Relaxed surfaces of Sc2Ge2O7 (C2/m)

Miller indices refer to the conventional cell with roughly a = 6.6 Å, b = 8.7 Å, c = 4.9 Å, beta = 102.5°. A slab's termination, or an adsorbate's site, needn't be the most stable one. Unless it was free, the lattice is the bulk crystal's, which may come from another functional.

A (110) slab (6 Ge, 21 O and 6 Sc atoms), relaxed in r2SCAN with the first 17 atoms held:
33
Lattice="4.9209 0 0 0.7212 5.4019 0 0 0 29.478" pbc="T T F"
Sc 4.921 2.167 11.176
O 0.663 0.263 11.67
O 3.716 3.833 11.71
O 3.536 1.338 12.649
O 1.205 3.17 12.609
Sc 4.921 4.837 13.143
Ge 2.554 2.501 13.517
O 3.536 3.675 14.371
O 1.739 1.601 14.739
O 0.663 4.929 15.107
Ge 0.924 0.701 15.961
Sc 4.2 3.768 16.335
O 4.863 1.865 16.829
O 2.273 0.032 16.869
O 2.815 2.939 17.808
O 5.405 4.771 17.768
Sc 3.478 1.036 18.302
O 2.31 1.878 7.392
O 4.918 4.808 7.642
Sc 0.868 3.061 8.127
Ge 3.328 0.771 8.278
O 4.476 1.867 9.124
O 2.296 0.215 9.575
O 1.452 3.315 10.008
Ge 2.401 4.561 10.789
Ge 1.799 4.043 18.689
O 2.748 5.289 19.47
O 1.182 2.987 19.903
O 3.924 1.335 20.354
Ge 5.072 2.431 21.2
Sc 2.61 0.142 21.351
O 4.202 3.797 21.837
O 1.169 1.324 22.086
